Relaxed structures from a DFT study of the ligand transfer F* + NbCl5 → Cl* + NbFCl4, which hands Cl to a top Hf atom (originally bonded to 5 F and 1 O) on amorphous HfO2 with 6.7 F per nm²

They can include metastable forms and reference structures, such as a clean host or a free molecule. Learned potentials proposed many of the starting structures, and made any amorphous part.

A slab (Cl5F8H6Hf28NbO55), relaxed in r2SCAN+rVV10 with the first 49 atoms held:
103
Lattice="11.0452 0 0 -0.3012 10.8186 0 0 0 30" pbc="T T F"
H 3.936 6.808 6
O 4.147 7.473 6.655
H 0.503 1.544 7.021
H 2.618 3.776 7.005
O 1.034 0.885 7.479
O 1.971 3.436 7.627
H 6.892 8.544 7.691
O 1.544 9.102 7.87
O 9.528 8.735 8.066
Hf 3.057 7.979 8.209
H 4.377 10.627 8.22
O 2.018 6.307 8.3
O 4.565 9.685 8.312
O 6.901 8.257 8.61
Hf -0.088 9.996 8.559
O 10.165 4.413 8.75
Hf 2.333 1.742 8.914
O 4.261 1.958 8.916
Hf 1.026 4.792 8.981
H 6.879 6.044 8.958
O 9.872 0.572 9.287
O 6.962 5.309 9.578
O 7.571 2.533 9.751
Hf 8.725 8.243 9.782
O 1.72 0.124 9.932
Hf 5.617 9.168 10.042
O 1.548 3.061 10.13
Hf 8.717 4.309 10.109
O 3.958 7.954 10.117
Hf 5.618 2.347 10.356
O 9.403 6.454 10.389
O 10.53 9.066 10.431
O 5.564 0.263 10.567
Hf 8.797 1.012 10.78
O 7.66 9.826 10.836
O 0.983 5.385 10.872
O 5.046 4.194 10.951
O 6.887 7.56 10.973
O 9.74 2.813 11.216
Hf 6.206 5.764 11.69
O 1.466 8.172 11.661
Hf 0.733 10.249 11.7
Hf -0.152 6.857 11.828
Hf 0.517 3.438 11.92
O 7.726 4.499 11.956
O 4.279 2.079 12.061
O 6.846 1.814 12.203
Hf 3.387 7.977 12.179
O 5.192 9.052 12.168
O 9.966 0.172 12.238
O 0.996 1.48 12.32
O 4.181 6.157 12.367
Hf 5.201 0.335 12.636
O 10.307 5.068 12.607
O 2.781 10.19 12.579
Hf 7.402 8.697 12.744
Hf 4.042 3.959 12.802
O 9.415 8.117 12.827
O 2.067 4.093 13.172
O 6.891 6.819 13.359
O 6.717 10.463 13.526
Hf 7.391 3.197 13.6
O 5.774 4.427 13.653
O 0.417 9.847 13.765
Hf 10.729 1.056 13.958
O -0.044 3.118 14.148
O 0.422 6.882 14.05
O 8.793 1.801 14.298
O 2.846 8.107 14.299
O 4.467 0.177 14.518
O 3.827 2.77 14.542
Hf 10.305 5.111 14.584
Hf 2.288 10.13 14.687
O 8.317 4.687 14.755
Hf 10.038 8.622 14.829
O 7.859 8.634 14.877
O 1.537 1.179 14.982
O 6.426 1.957 14.99
Hf 1.915 3.242 15.089
Hf 7.774 0.284 15.187
Hf 7.504 6.556 15.219
O 9.471 10.561 15.254
O 3.271 5.21 15.454
Hf 1.889 6.762 15.568
O 9.475 6.757 15.552
F 5.527 7.093 15.67
O 0.843 4.89 15.787
Hf 4.656 1.641 15.929
O 0.945 8.803 16.152
F 3.38 0.047 16.581
F 6.364 0.218 16.706
F 2.884 2.62 16.843
F 5.218 3.539 16.811
Hf 4.684 5.539 16.789
F 6.802 5.566 16.924
F 3.428 7.227 16.926
Cl 9.275 8.808 17.553
Cl 0.585 0.555 18.003
Cl 0.8 6.636 18.002
Nb 0.618 9.111 18.149
F 4.229 5.393 18.611
Cl 2.743 9.251 18.946
Cl -0.192 8.762 20.282

A slab (Cl5F8H6Hf28NbO55), relaxed in r2SCAN+rVV10 with the first 49 atoms held:
103
Lattice="11.0452 0 0 -0.3012 10.8186 0 0 0 30" pbc="T T F"
H 3.936 6.808 6
O 4.147 7.473 6.655
H 0.503 1.544 7.021
H 2.618 3.776 7.005
O 1.034 0.885 7.479
O 1.971 3.436 7.627
H 6.892 8.544 7.691
O 1.544 9.102 7.87
O 9.528 8.735 8.066
Hf 3.057 7.979 8.209
H 4.377 10.627 8.22
O 2.018 6.307 8.3
O 4.565 9.685 8.312
O 6.901 8.257 8.61
Hf -0.088 9.996 8.559
O 10.165 4.413 8.75
Hf 2.333 1.742 8.914
O 4.261 1.958 8.916
Hf 1.026 4.792 8.981
H 6.879 6.044 8.958
O 9.872 0.572 9.287
O 6.962 5.309 9.578
O 7.571 2.533 9.751
Hf 8.725 8.243 9.782
O 1.72 0.124 9.932
Hf 5.617 9.168 10.042
O 1.548 3.061 10.13
Hf 8.717 4.309 10.109
O 3.958 7.954 10.117
Hf 5.618 2.347 10.356
O 9.403 6.454 10.389
O 10.53 9.066 10.431
O 5.564 0.263 10.567
Hf 8.797 1.012 10.78
O 7.66 9.826 10.836
O 0.983 5.385 10.872
O 5.046 4.194 10.951
O 6.887 7.56 10.973
O 9.74 2.813 11.216
Hf 6.206 5.764 11.69
O 1.466 8.172 11.661
Hf 0.733 10.249 11.7
Hf -0.152 6.857 11.828
Hf 0.517 3.438 11.92
O 7.726 4.499 11.956
O 4.279 2.079 12.061
O 6.846 1.814 12.203
Hf 3.387 7.977 12.179
O 5.192 9.052 12.168
O 9.981 0.186 12.254
O 1.012 1.501 12.361
O 4.184 6.154 12.354
O 10.279 5.032 12.603
O 2.817 10.206 12.62
Hf 5.112 0.306 12.691
Hf 7.371 8.718 12.737
Hf 4.026 3.981 12.783
O 9.402 8.123 12.785
O 2.04 4.144 13.173
O 6.865 6.844 13.386
Hf 7.405 3.177 13.593
O 5.779 4.381 13.616
O 6.632 10.441 13.551
O 0.44 9.89 13.711
O 0.377 6.843 13.905
Hf 10.778 1.071 13.996
O -0.022 3.146 14.239
O 2.946 8.089 14.219
O 8.845 1.789 14.286
O 3.79 2.816 14.509
Hf 10.267 5.12 14.586
O 4.385 0.202 14.739
Hf 10.127 8.6 14.737
O 8.28 4.746 14.775
Hf 2.206 10.077 14.768
O 7.901 8.691 14.886
O 1.579 1.166 15.076
O 6.486 1.91 15.083
Hf 1.916 3.345 15.115
Hf 7.902 0.188 15.176
Hf 7.49 6.634 15.252
O 9.596 10.514 15.326
O 3.295 5.24 15.386
Hf 1.865 6.839 15.373
O 9.482 6.821 15.602
F 5.451 7.203 15.657
O 0.818 5.029 15.831
O 0.895 8.582 15.836
Hf 4.718 1.826 15.915
F 5.294 3.769 16.618
F 2.884 2.777 16.833
Hf 4.606 5.673 16.788
F 2.85 10.116 16.843
F 6.821 10.776 16.918
F 6.762 5.791 16.996
F 3.095 7.142 17.012
Cl 4.831 1.252 18.401
F 4.167 5.351 18.598
Cl 1.494 0.795 18.711
Cl 4.859 8.825 18.654
Nb 2.937 10.118 18.927
Cl 1.558 8.35 19.242
Cl 3.338 10.592 21.104

A slab (Cl5F8H6Hf28NbO55), relaxed in r2SCAN+rVV10 with the first 49 atoms held:
103
Lattice="11.0452 0 0 -0.3012 10.8186 0 0 0 30" pbc="T T F"
H 3.936 6.808 6
O 4.147 7.473 6.655
H 0.503 1.544 7.021
H 2.618 3.776 7.005
O 1.034 0.885 7.479
O 1.971 3.436 7.627
H 6.892 8.544 7.691
O 1.544 9.102 7.87
O 9.528 8.735 8.066
Hf 3.057 7.979 8.209
H 4.377 10.627 8.22
O 2.018 6.307 8.3
O 4.565 9.685 8.312
O 6.901 8.257 8.61
Hf -0.088 9.996 8.559
O 10.165 4.413 8.75
Hf 2.333 1.742 8.914
O 4.261 1.958 8.916
Hf 1.026 4.792 8.981
H 6.879 6.044 8.958
O 9.872 0.572 9.287
O 6.962 5.309 9.578
O 7.571 2.533 9.751
Hf 8.725 8.243 9.782
O 1.72 0.124 9.932
Hf 5.617 9.168 10.042
O 1.548 3.061 10.13
Hf 8.717 4.309 10.109
O 3.958 7.954 10.117
Hf 5.618 2.347 10.356
O 9.403 6.454 10.389
O 10.53 9.066 10.431
O 5.564 0.263 10.567
Hf 8.797 1.012 10.78
O 7.66 9.826 10.836
O 0.983 5.385 10.872
O 5.046 4.194 10.951
O 6.887 7.56 10.973
O 9.74 2.813 11.216
Hf 6.206 5.764 11.69
O 1.466 8.172 11.661
Hf 0.733 10.249 11.7
Hf -0.152 6.857 11.828
Hf 0.517 3.438 11.92
O 7.726 4.499 11.956
O 4.279 2.079 12.061
O 6.846 1.814 12.203
Hf 3.387 7.977 12.179
O 5.192 9.052 12.168
O 9.928 0.187 12.269
O 0.967 1.488 12.341
O 4.171 6.139 12.344
O 10.329 5.041 12.618
O 2.758 10.19 12.583
Hf 5.162 0.319 12.656
Hf 4.034 3.957 12.808
O 9.413 8.104 12.834
Hf 7.405 8.701 12.753
O 2.055 4.082 13.177
O 6.799 6.873 13.392
Hf 7.379 3.208 13.596
O 5.772 4.408 13.631
O 6.709 10.445 13.564
O 0.381 9.879 13.728
Hf 10.72 1.069 13.981
O 0.309 6.867 14.021
O -0.043 3.146 14.237
O 2.945 8.041 14.216
O 8.792 1.841 14.347
O 4.449 0.09 14.549
O 3.812 2.717 14.558
O 8.338 4.87 14.633
Hf 10.322 5.086 14.607
Hf 2.218 10.097 14.747
Hf 10.133 8.645 14.81
O 7.941 8.588 14.905
O 1.521 1.151 14.994
O 6.396 1.949 14.997
Hf 1.926 3.279 15.127
Hf 7.766 0.314 15.204
Hf 7.407 6.604 15.263
O 9.478 10.554 15.303
O 3.294 5.102 15.412
Hf 1.921 6.849 15.462
F 5.411 6.975 15.659
O 0.887 5 15.809
O 1 8.645 15.848
Hf 4.614 1.573 15.944
O 9.544 6.817 15.976
F 6.602 5.047 16.442
F 3.031 10.809 16.633
F 6.376 0.198 16.72
Hf 4.619 5.388 16.8
F 2.758 2.563 16.86
F 5.05 3.332 17.026
F 3.311 7.102 16.976
Cl 9.335 4.473 17.687
Cl 7.225 7.414 17.822
Nb 9.644 6.795 18.04
Cl 9.923 9.119 17.977
Cl 0.86 6.569 18.381
F 4.17 5.301 18.64
Cl 9.145 6.595 20.26

A slab (ClF7H6Hf28O55), relaxed in r2SCAN+rVV10 with the first 49 atoms held:
97
Lattice="11.0452 0 0 -0.3012 10.8186 0 0 0 30" pbc="T T F"
H 3.936 6.808 6
O 4.147 7.473 6.655
H 0.503 1.544 7.021
H 2.618 3.776 7.005
O 1.034 0.885 7.479
O 1.971 3.436 7.627
H 6.892 8.544 7.691
O 1.544 9.102 7.87
O 9.528 8.735 8.066
Hf 3.057 7.979 8.209
H 4.377 10.627 8.22
O 2.018 6.307 8.3
O 4.565 9.685 8.312
O 6.901 8.257 8.61
Hf -0.088 9.996 8.559
O 10.165 4.413 8.75
Hf 2.333 1.742 8.914
O 4.261 1.958 8.916
Hf 1.026 4.792 8.981
H 6.879 6.044 8.958
O 9.872 0.572 9.287
O 6.962 5.309 9.578
O 7.571 2.533 9.751
Hf 8.725 8.243 9.782
O 1.72 0.124 9.932
Hf 5.617 9.168 10.042
O 1.548 3.061 10.13
Hf 8.717 4.309 10.109
O 3.958 7.954 10.117
Hf 5.618 2.347 10.356
O 9.403 6.454 10.389
O 10.53 9.066 10.431
O 5.564 0.263 10.567
Hf 8.797 1.012 10.78
O 7.66 9.826 10.836
O 0.983 5.385 10.872
O 5.046 4.194 10.951
O 6.887 7.56 10.973
O 9.74 2.813 11.216
Hf 6.206 5.764 11.69
O 1.466 8.172 11.661
Hf 0.733 10.249 11.7
Hf -0.152 6.857 11.828
Hf 0.517 3.438 11.92
O 7.726 4.499 11.956
O 4.279 2.079 12.061
O 6.846 1.814 12.203
Hf 3.387 7.977 12.179
O 5.192 9.052 12.168
O 9.947 0.187 12.268
O 0.977 1.496 12.354
O 4.187 6.14 12.365
Hf 5.174 0.323 12.648
O 10.294 5.042 12.607
O 2.769 10.193 12.581
Hf 7.394 8.698 12.741
Hf 4.045 3.956 12.835
O 9.405 8.12 12.824
O 2.056 4.082 13.178
O 6.863 6.831 13.388
O 6.723 10.457 13.499
Hf 7.405 3.175 13.604
O 5.784 4.377 13.674
O 0.414 9.897 13.731
O 0.401 6.857 13.926
Hf 10.742 1.06 14
O -0.048 3.148 14.239
O 2.979 8.09 14.23
O 8.808 1.771 14.344
O 4.464 0.092 14.544
O 3.78 2.705 14.616
Hf 10.293 5.141 14.591
O 8.309 4.736 14.754
Hf 10.138 8.61 14.777
Hf 2.231 10.098 14.751
O 6.419 1.871 14.948
O 7.847 8.671 14.93
O 1.537 1.182 15.037
Hf 1.892 3.309 15.119
Hf 7.803 0.207 15.177
Hf 7.487 6.6 15.248
O 3.317 5.167 15.315
Hf 1.922 6.837 15.397
O 9.523 10.507 15.358
O 9.48 6.824 15.617
F 5.45 7.073 15.735
O 0.841 5.037 15.826
Hf 4.691 1.556 15.918
O 0.962 8.605 15.855
F 3.073 10.787 16.622
F 6.44 0.162 16.722
F 5.327 3.508 16.707
Hf 4.647 5.443 16.757
F 6.79 5.58 16.92
F 3.157 6.984 17.059
Cl 2.711 2.761 17.458
F 4.394 5.342 18.628
